Relaxed structures: P-3m1 MgCl2(0001) on Cmcm Al2TiO5(010)

6 cells of MgCl2(0001) on 2 of Al2TiO5(010), with [11-20] along [100]; the film is strained by +2.7% and −0.7% in the plane and −0.5% along its normal. The learned potential PET-MAD placed the film on the substrate, for up to three pairs of terminations. DFT then relaxed up to 6 Å on each side of the interface, with the rest of the substrate held and the rest of the film rigid, and the same atoms of each slab alone.

The interface (32 Al, 48 Cl, 24 Mg, 80 O and 16 Ti atoms), relaxed in r2SCAN+rVV10:
200
Lattice="3.5901 0 0 0 19.2822 0 0 0 53.76" pbc="T T F"
O 3.589 0.972 6.677
O 3.586 3.851 6.674
O 3.589 10.613 6.677
O 3.586 13.492 6.674
Ti 3.589 2.413 7.699
Ti 3.589 12.054 7.699
Al 3.589 5.256 7.751
Al 0 9.207 7.754
Al 3.589 14.898 7.751
Al 0 18.848 7.754
O 1.794 5.519 7.944
O 1.795 8.951 7.949
O 1.794 15.16 7.944
O 1.795 18.592 7.949
O 3.589 7.234 8.399
O 3.589 16.875 8.399
O 1.794 2.412 8.636
O 1.794 12.053 8.636
Ti 1.794 7.231 9.218
Ti 1.794 16.872 9.218
O 3.589 0.617 9.261
O 3.589 4.205 9.258
O 3.589 10.258 9.261
O 3.589 13.846 9.258
Al 1.793 0.648 9.63
Al 1.793 4.171 9.63
Al 1.793 10.289 9.63
Al 1.793 13.812 9.63
O 1.794 5.931 10.491
O 1.793 8.529 10.493
O 1.794 15.572 10.491
O 1.793 18.17 10.493
O 1.794 1.138 11.365
O 1.794 3.681 11.364
O 1.794 10.779 11.365
O 1.794 13.322 11.364
Al 1.795 5.361 12.239
Al 1.795 9.101 12.239
Al 1.795 15.002 12.239
Al 1.795 18.742 12.239
Ti 1.795 2.41 12.655
O 0 5.46 12.676
O 0 9.002 12.676
Ti 1.795 12.051 12.655
O 0 15.1 12.676
O 0 18.643 12.676
O 1.795 7.231 13.118
O 1.795 16.872 13.118
O 0 2.41 13.405
O 0 12.051 13.405
O 1.795 0.639 13.847
O 1.795 4.182 13.847
O 1.795 10.28 13.847
O 1.795 13.823 13.847
Ti 0 7.231 13.868
Ti 0 16.872 13.868
Al 0 0.54 14.283
Al 0 4.28 14.283
Al 0 10.182 14.283
Al 0 13.921 14.283
O 0 5.948 15.178
O 0 8.514 15.178
O 0 15.589 15.178
O 0 18.155 15.178
O 0 1.127 16.008
O 0 3.693 16.008
O 0 10.768 16.008
O 0 13.334 16.008
Al 0 5.361 16.903
Al 0 9.101 16.903
Al 0 15.002 16.903
Al 0 18.742 16.903
Ti 0 2.41 17.318
O 1.795 5.46 17.34
O 1.795 9.002 17.34
Ti 0 12.051 17.318
O 1.795 15.1 17.34
O 1.795 18.643 17.34
O 0 7.231 17.781
O 0 16.872 17.781
O 1.795 2.41 18.069
O 1.795 12.051 18.069
O 0 0.639 18.51
O 0 4.182 18.51
Ti 1.795 7.231 18.531
O 0 10.28 18.51
O 0 13.823 18.51
Ti 1.795 16.872 18.531
Al 1.795 0.54 18.947
Al 1.795 4.28 18.947
Al 1.795 10.182 18.947
Al 1.795 13.921 18.947
O 1.795 5.956 19.828
O 1.795 8.505 19.828
O 1.795 15.598 19.827
O 1.795 18.146 19.827
O 1.795 1.116 20.695
O 1.795 3.706 20.699
O 1.795 10.756 20.698
O 1.795 13.346 20.695
Al 1.795 5.451 21.557
Al 1.795 9.011 21.556
Al 1.795 15.098 21.556
Al 1.795 18.647 21.557
O 0 5.417 21.945
O 0 9.045 21.941
O 0 15.071 21.934
O 0 18.673 21.936
Ti 1.795 2.409 21.983
Ti 1.795 12.053 21.982
O 1.795 7.231 22.518
O 1.795 16.872 22.534
O 0 2.404 22.789
O 0 12.057 22.788
O 1.795 0.689 23.236
O 1.795 13.773 23.236
O 1.795 4.119 23.259
O 1.795 10.342 23.256
Al 0 0.44 23.448
Ti 0 7.231 23.446
Al 0 14.022 23.447
Al 0 4.378 23.47
Al 0 10.084 23.466
Ti 0 16.873 23.463
O 0 5.819 24.503
O 0 8.644 24.499
O 0 15.444 24.503
O 0 18.301 24.506
Cl 0.009 3.883 26.863
Cl 1.802 7.25 26.852
Cl 0.009 10.564 26.866
Cl 1.804 0.751 26.986
Cl 1.804 13.699 26.999
Cl 0.011 16.857 27.175
Mg 0.007 6.16 28.133
Mg 1.803 9.368 28.192
Mg 1.804 2.895 28.302
Mg 0.009 12.606 28.351
Mg 0.01 18.985 28.407
Mg 1.805 15.808 28.471
Cl 1.803 5.087 29.527
Cl 0.008 8.308 29.545
Cl 1.804 11.46 29.64
Cl 0.009 1.882 29.693
Cl 0.01 14.665 29.786
Cl 1.805 17.978 29.815
Cl 1.808 0.748 32.765
Cl 0.013 3.961 32.765
Cl 1.808 7.175 32.765
Cl 0.013 10.389 32.765
Cl 1.808 13.602 32.765
Cl 0.013 16.816 32.765
Mg 1.808 2.888 34.119
Mg 0.013 6.102 34.119
Mg 1.808 9.316 34.119
Mg 0.013 12.529 34.119
Mg 1.808 15.743 34.119
Mg 0.013 18.957 34.119
Cl 0.013 1.814 35.471
Cl 1.808 5.028 35.471
Cl 0.013 8.242 35.471
Cl 1.808 11.456 35.471
Cl 0.013 14.669 35.471
Cl 1.808 17.883 35.471
Cl 1.808 0.748 38.583
Cl 0.013 3.961 38.583
Cl 1.808 7.175 38.583
Cl 0.013 10.389 38.583
Cl 1.808 13.602 38.583
Cl 0.013 16.816 38.583
Mg 1.808 2.888 39.937
Mg 0.013 6.102 39.937
Mg 1.808 9.316 39.937
Mg 0.013 12.529 39.937
Mg 1.808 15.743 39.937
Mg 0.013 18.957 39.937
Cl 0.013 1.814 41.289
Cl 1.808 5.028 41.289
Cl 0.013 8.242 41.289
Cl 1.808 11.456 41.289
Cl 0.013 14.669 41.289
Cl 1.808 17.883 41.289
Cl 1.801 0.713 44.377
Cl 0.006 3.926 44.377
Cl 1.801 7.14 44.377
Cl 0.006 10.354 44.377
Cl 1.801 13.567 44.377
Cl 0.006 16.781 44.377
Mg 1.8 2.852 45.729
Mg 0.005 6.066 45.729
Mg 1.8 9.28 45.729
Mg 0.005 12.493 45.729
Mg 1.8 15.707 45.729
Mg 0.005 18.921 45.729
Cl 0.007 1.78 47.093
Cl 1.802 4.994 47.093
Cl 0.007 8.208 47.093
Cl 1.802 11.421 47.093
Cl 0.007 14.635 47.093
Cl 1.802 17.849 47.093

The strained slab of P-3m1 MgCl2(0001) alone (48 Cl and 24 Mg atoms), relaxed in r2SCAN+rVV10:
72
Lattice="3.5901 0 0 0 19.2822 0 0 0 33.6" pbc="T T F"
Cl 1.807 0.758 6.739
Cl 0.011 3.972 6.739
Cl 1.807 7.186 6.739
Cl 0.011 10.399 6.739
Cl 1.807 13.613 6.739
Cl 0.011 16.827 6.739
Mg 1.805 2.9 8.103
Mg 0.01 6.114 8.103
Mg 1.805 9.327 8.103
Mg 0.01 12.541 8.103
Mg 1.805 15.755 8.103
Mg 0.01 18.968 8.103
Cl 0.012 1.825 9.453
Cl 1.807 5.038 9.453
Cl 0.012 8.252 9.453
Cl 1.807 11.466 9.453
Cl 0.012 14.679 9.453
Cl 1.807 17.893 9.453
Cl 1.81 0.724 12.533
Cl 0.015 3.938 12.533
Cl 1.81 7.151 12.533
Cl 0.015 10.365 12.533
Cl 1.81 13.579 12.533
Cl 0.015 16.793 12.533
Mg 1.811 2.865 13.887
Mg 0.016 6.078 13.887
Mg 1.811 9.292 13.887
Mg 0.016 12.506 13.887
Mg 1.811 15.719 13.887
Mg 0.016 18.933 13.887
Cl 0.015 1.791 15.239
Cl 1.81 5.005 15.239
Cl 0.015 8.218 15.239
Cl 1.81 11.432 15.239
Cl 0.015 14.646 15.239
Cl 1.81 17.859 15.239
Cl 1.81 0.724 18.351
Cl 0.015 3.938 18.351
Cl 1.81 7.151 18.351
Cl 0.015 10.365 18.351
Cl 1.81 13.579 18.351
Cl 0.015 16.793 18.351
Mg 1.811 2.865 19.705
Mg 0.016 6.078 19.705
Mg 1.811 9.292 19.705
Mg 0.016 12.506 19.705
Mg 1.811 15.719 19.705
Mg 0.016 18.933 19.705
Cl 0.015 1.791 21.057
Cl 1.81 5.005 21.057
Cl 0.015 8.218 21.057
Cl 1.81 11.432 21.057
Cl 0.015 14.646 21.057
Cl 1.81 17.859 21.057
Cl 1.804 0.689 24.145
Cl 0.009 3.903 24.145
Cl 1.804 7.116 24.145
Cl 0.009 10.33 24.145
Cl 1.804 13.544 24.145
Cl 0.009 16.757 24.145
Mg 1.803 2.829 25.497
Mg 0.008 6.042 25.497
Mg 1.803 9.256 25.497
Mg 0.008 12.47 25.497
Mg 1.803 15.683 25.497
Mg 0.008 18.897 25.497
Cl 0.01 1.756 26.861
Cl 1.805 4.97 26.861
Cl 0.01 8.184 26.861
Cl 1.805 11.398 26.861
Cl 0.01 14.611 26.861
Cl 1.805 17.825 26.861
